Relaxed surfaces of Zr2HfO6 (P21/c)

Miller indices refer to the conventional cell with roughly a = 15.4 Å, b = 5.2 Å, c = 5.3 Å, beta = 99.3°. A slab's termination, or an adsorbate's site, needn't be the most stable one. Unless it was free, the lattice is the bulk crystal's, which may come from another functional.

A (31-1) slab (16 Hf, 96 O and 32 Zr atoms), relaxed in r2SCAN:
144
Lattice="7.4457 0 0 2.148 17.8847 0 0 0 27.0014" pbc="T T F"
O 6.91 5.786 7.518
O 2.644 11.688 7.528
O 5.854 17.671 7.495
O 6.245 2.721 7.941
O 5.199 14.614 7.943
O 2.454 2.457 8.035
O 1.988 8.688 7.99
O 8.844 14.354 8.041
O 5.656 8.411 8.1
O 6.233 0.256 8.446
Zr 4.44 1.398 8.383
Hf 7.645 7.382 8.433
Zr 3.387 13.288 8.394
O 1.987 6.252 8.482
O 5.182 12.151 8.46
O 4.388 5.67 8.642
O 7.578 11.563 8.648
O 3.337 17.553 8.615
Zr 0.443 1.654 8.659
Hf 3.635 7.628 8.698
Zr 6.837 13.555 8.67
Zr 2.689 4.357 8.948
Zr 6.173 4.606 8.914
Zr 9.085 16.256 8.938
Zr 5.116 16.498 8.913
Hf 5.885 10.302 8.995
Hf 1.91 10.54 8.969
O 0.723 3.743 9.464
O 3.915 9.709 9.49
O 7.117 15.643 9.465
O 4.366 3.28 9.647
O 3.319 15.178 9.647
O 7.57 9.225 9.695
O 3.744 0.405 9.982
O 6.97 6.384 10.01
O 2.675 12.311 10.01
O 7.55 1.556 10.635
O 6.484 13.462 10.647
O 3.309 7.539 10.658
O 2.597 4.731 11.034
O 5.794 10.689 11.048
O 8.997 16.632 11.024
O 6.236 4.269 11.235
O 5.187 16.173 11.23
O 1.99 10.212 11.268
Zr 0.822 3.406 11.582
Hf 4.016 9.366 11.599
Zr 7.223 15.311 11.579
O 2.548 2.279 11.752
Zr 4.311 3.565 11.798
O 5.748 8.262 11.772
Hf 7.505 9.525 11.818
O 8.943 14.179 11.752
Zr 3.263 15.469 11.793
Zr 3.311 0.369 11.985
Zr 6.506 6.345 12.005
Hf 2.265 12.289 12.008
O 5.045 1.661 12.079
O 8.244 7.643 12.111
O 3.992 13.561 12.087
Zr 6.737 0.53 12.268
Zr 2.484 6.503 12.287
Hf 5.69 12.454 12.283
O 4.548 5.671 12.596
O 7.747 11.63 12.589
O 3.5 17.581 12.583
O 0.748 5.185 12.788
O 3.951 11.134 12.792
O 7.147 17.095 12.773
O 7.5 2.312 13.142
O 6.446 14.219 13.141
O 3.264 8.284 13.154
O 2.835 15.469 13.848
O 3.897 3.556 13.859
O 7.099 9.534 13.861
O 3.203 0.683 14.213
O 6.398 6.659 14.228
O 2.148 12.619 14.21
O 6.849 0.197 14.405
O 2.599 6.173 14.418
O 5.798 12.123 14.412
Zr 4.66 5.339 14.734
Hf 7.855 11.3 14.718
Zr 3.615 17.25 14.715
O 6.352 4.207 14.922
O 2.107 10.193 14.915
O 5.301 16.11 14.89
Zr 8.086 5.5 15.016
Hf 3.834 11.464 14.993
Zr 7.039 17.409 14.996
Zr 7.085 2.303 15.203
O 1.404 3.59 15.249
Zr 2.836 8.284 15.208
O 4.602 9.574 15.25
Hf 6.04 14.228 15.183
O 7.797 15.491 15.23
Zr 3.129 2.463 15.419
Zr 6.322 8.443 15.422
Hf 2.083 14.388 15.402
O 4.109 13.541 15.734
O 5.161 1.599 15.766
O 0.912 7.581 15.772
O 1.354 1.138 15.968
O 4.548 7.121 15.978
O 7.751 13.064 15.953
O 2.79 16.215 16.343
O 3.847 4.312 16.367
O 7.061 10.291 16.354
O 7.653 5.463 17.019
O 3.425 11.443 16.992
O 6.575 17.37 16.991
O 5.975 14.528 17.306
O 7.031 2.589 17.354
O 2.78 8.575 17.355
O 3.228 2.126 17.537
O 6.428 8.11 17.537
O 2.184 14.044 17.511
Hf 4.189 13.213 18.033
Hf 7.66 13.451 18.007
Zr 5.224 1.263 18.087
Zr 1.262 1.512 18.054
Zr 0.983 7.255 18.088
Zr 4.46 7.498 18.063
Zr 3.509 4.215 18.343
Zr 6.708 10.198 18.332
Hf 2.465 16.125 18.303
O 7.009 0.199 18.359
O 2.762 6.201 18.386
O 5.967 12.19 18.353
O 8.363 11.602 18.542
O 4.112 17.501 18.519
Zr 6.957 4.471 18.619
O 5.164 5.613 18.555
Zr 2.712 10.466 18.607
Hf 5.9 16.372 18.569
O 7.889 15.343 18.901
O 1.498 3.412 18.967
O 4.701 9.399 18.96
O 4.112 15.065 19.012
O 5.152 3.148 19.06
O 8.346 9.14 19.058
O 4.487 0.082 19.484
O 7.691 6.082 19.506
O 3.455 12.065 19.473

A (311) slab (16 Hf, 96 O and 32 Zr atoms), relaxed in r2SCAN:
144
Lattice="7.4457 0 0 1.6913 19.9692 0 0 0 25.929" pbc="T T F"
O 1.348 6.343 7.598
O 4.398 13.031 7.592
O 7.437 19.667 7.668
O 7.594 2.046 7.923
O 3.193 8.722 7.872
O 1.734 11.714 7.936
O 6.24 15.416 7.879
O 6.135 5.017 7.958
O 4.792 18.388 7.961
O 6.961 8.846 8.125
O 2.57 15.54 8.134
O 3.911 2.193 8.182
Zr 7.105 6.754 8.543
Zr 2.713 13.453 8.537
Hf 4.06 0.126 8.596
Zr 1.537 9.873 8.599
Zr 4.58 16.554 8.622
Hf 5.941 3.194 8.658
Hf 7.293 0.123 8.848
Zr 2.901 6.743 8.795
Zr 5.956 13.431 8.787
Hf 1.929 2.795 8.93
Zr 4.975 9.467 8.87
Zr 8.016 16.16 8.887
O 4.98 7.358 9.213
O 5.853 11.354 9.239
O 8.032 14.05 9.207
O 1.936 0.691 9.254
O 2.778 4.67 9.265
O 8.915 18.03 9.29
O 1.403 7.755 9.721
O 4.451 14.436 9.717
O 5.797 1.123 9.773
O 3.249 10.242 9.841
O 7.64 3.557 9.875
O 6.299 16.901 9.876
O 5.143 3.838 10.42
O 8.195 10.491 10.403
O 3.803 17.175 10.436
O 6.96 6.253 10.612
O 2.563 12.932 10.597
O 5.615 19.569 10.627
O 5.595 9.269 10.835
O 8.665 15.942 10.846
O 2.545 2.592 10.864
O 3.326 6.53 11.019
O 6.377 13.208 11.003
O 1.966 19.868 11.054
Zr 6.492 11.103 11.326
Hf 2.088 17.764 11.346
Zr 3.441 4.433 11.359
Zr 8.34 13.985 11.448
Hf 2.246 0.643 11.483
Zr 5.29 7.312 11.455
Zr 6.868 4.221 11.647
Zr 2.474 10.885 11.613
Hf 5.515 17.553 11.632
Zr 1.261 7.147 11.735
Zr 4.31 13.818 11.725
Hf 5.662 0.485 11.764
O 1.375 5.012 12.075
O 4.425 11.683 12.05
O 7.471 18.323 12.069
O 6.509 2.299 12.239
O 2.142 8.962 12.213
O 5.195 15.634 12.213
O 5.203 5.334 12.497
O 8.253 12.003 12.472
O 3.849 18.658 12.497
O 3.963 1.057 12.699
O 7.016 7.733 12.694
O 2.624 14.391 12.697
O 1.52 1.442 13.232
O 4.573 8.1 13.235
O 7.627 14.776 13.23
O 6.387 10.498 13.432
O 1.986 17.144 13.432
O 3.337 3.83 13.457
O 6.394 0.199 13.716
O 2.002 6.871 13.716
O 5.08 13.534 13.69
O 7.164 4.15 13.879
O 2.768 10.821 13.854
O 5.81 17.479 13.86
Zr 7.28 2.014 14.204
Zr 2.883 8.685 14.194
Hf 5.927 15.347 14.165
Zr 1.67 4.947 14.316
Zr 4.721 11.611 14.282
Hf 7.766 18.249 14.297
Hf 1.897 15.19 14.446
Zr 3.25 1.848 14.481
Zr 6.299 8.52 14.474
Zr 5.098 4.73 14.603
Zr 8.149 11.399 14.57
Hf 3.747 18.038 14.583
O 5.213 2.624 14.926
O 0.818 9.303 14.91
O 3.869 15.933 14.875
O 5.994 6.564 15.094
O 1.599 13.24 15.065
O 4.616 19.86 15.083
O 1.581 2.901 15.332
O 4.63 9.58 15.317
O 7.665 16.232 15.302
O 3.395 5.341 15.526
O 6.447 11.994 15.509
O 2.032 18.627 15.493
O 0.895 5.591 16.088
O 3.949 12.275 16.054
O 6.982 18.901 16.053
O 7.139 1.396 16.212
O 2.741 8.077 16.208
O 5.793 14.709 16.156
O 4.366 17.772 16.639
O 3.557 1.782 16.722
O 5.737 4.478 16.69
O 6.609 8.474 16.716
O 1.366 11.163 16.664
O 2.207 15.141 16.675
Hf 2.215 13.038 16.999
Zr 5.265 19.641 17.042
Zr 5.634 2.402 17.142
Zr 6.614 6.366 17.059
Zr 1.243 9.09 17.134
Hf 4.296 15.709 17.081
Zr 2.607 5.96 17.33
Hf 5.648 12.638 17.271
Hf 7.529 15.706 17.333
Zr 8.701 19.248 17.307
Zr 1.431 2.379 17.392
Zr 4.485 9.079 17.386
O 7.678 13.64 17.747
O 1.573 0.292 17.795
O 4.629 6.987 17.804
O 5.35 0.417 18.05
O 2.409 4.119 17.993
O 5.455 10.816 17.971
O 3.995 13.787 18.006
O 8.489 17.414 17.968
O 0.95 7.11 18.057
O 7.191 2.802 18.337
O 2.796 9.489 18.331
O 5.844 16.135 18.261

A (310) slab (12 Hf, 72 O and 24 Zr atoms), relaxed in r2SCAN:
108
Lattice="5.3185 0 0 -2.5244 21.8147 0 0 0 24.5238" pbc="T T F"
O 0.484 5.825 7.624
O 3.284 5.903 7.576
O -0.362 13.147 7.626
O 2.437 13.225 7.581
O 1.62 20.441 7.624
O 2.997 2.902 7.719
O 2.164 10.21 7.689
O -1.182 20.365 7.676
O 1.364 17.443 7.77
O 0.283 2.286 7.906
Zr -0.701 7.519 7.942
O -0.551 9.612 7.882
O -1.354 16.923 7.933
Hf 0.157 0.224 8.006
Zr -1.547 14.832 7.965
Zr 4.533 4.155 8.076
Zr 3.692 11.471 8.062
Hf 2.859 18.727 8.141
O 1.79 0.528 9.141
O 0.949 7.826 9.084
O 0.104 15.121 9.12
Zr 1.954 6.007 9.175
Zr 1.111 13.31 9.184
Hf 0.284 20.548 9.219
Zr 1.953 2.587 9.347
Zr 1.107 9.885 9.308
Hf 0.269 17.153 9.361
O 4.423 0.139 9.617
O 3.584 7.427 9.575
O -0.16 11.569 9.638
O 2.748 14.72 9.602
O 0.681 4.265 9.651
O -0.989 18.834 9.707
O 3.355 4.355 9.776
O 2.511 11.651 9.759
O 1.677 18.916 9.822
O 3.133 2.162 11.15
O 2.291 9.448 11.115
O 1.451 16.709 11.141
O 0.46 2.098 11.22
O -0.384 9.388 11.185
O -1.223 16.646 11.213
O 1.985 6.415 11.283
O 1.155 13.704 11.296
O 0.298 20.948 11.311
Zr 4.57 3.848 11.49
Zr 3.729 11.141 11.464
Hf 2.898 18.387 11.504
Zr 3.682 7.71 11.65
Zr 4.525 0.419 11.689
Hf 2.835 14.985 11.663
O -0.675 5.908 11.793
O -1.508 13.202 11.783
O 2.954 20.43 11.83
O 0.945 4.115 12.731
O 0.11 11.408 12.694
O -0.746 18.636 12.741
Zr 1.063 9.604 12.835
Zr 1.906 2.312 12.874
Hf 0.229 16.853 12.861
Zr 1.018 6.175 13.034
Hf 0.166 13.45 13.02
Zr -0.665 20.697 13.06
O 3.603 3.607 13.241
O 2.766 10.889 13.213
O 1.908 18.134 13.228
O 0.654 0.635 13.338
O -0.19 7.925 13.304
O -1.031 15.191 13.311
O 3.297 0.575 13.409
O 2.455 7.861 13.374
O 1.613 15.129 13.382
O 2.234 5.668 14.748
O 1.386 12.922 14.702
O -1.265 13.003 14.817
O 0.553 20.186 14.765
O 2.004 2.596 14.949
O -0.412 5.757 14.872
O 1.165 9.884 14.907
O 0.315 17.117 14.922
O -2.095 20.269 14.886
Zr 4.481 0.138 15.216
Zr 3.635 7.435 15.176
Hf 2.795 14.684 15.163
Zr 3.634 4.015 15.349
Hf 2.78 11.29 15.305
Zr 1.953 18.527 15.34
O 4.639 2.197 15.44
O 3.798 9.494 15.382
O 2.96 16.717 15.403
Zr 1.055 5.868 16.448
Hf 0.205 13.111 16.383
Hf 0.113 9.799 16.518
Zr -0.628 20.366 16.462
O 0.82 0.411 16.642
Zr 0.971 2.504 16.582
O -0.013 7.737 16.618
O -0.901 14.914 16.59
Zr -0.708 17.005 16.559
O 2.591 7.121 16.805
O -1.073 11.473 16.848
O 1.699 14.394 16.754
O 0.9 21.628 16.835
O 2.304 4.12 16.948
O -0.214 4.198 16.9
O 1.444 11.396 16.899
O 0.626 18.613 16.943
O -1.893 18.691 16.897
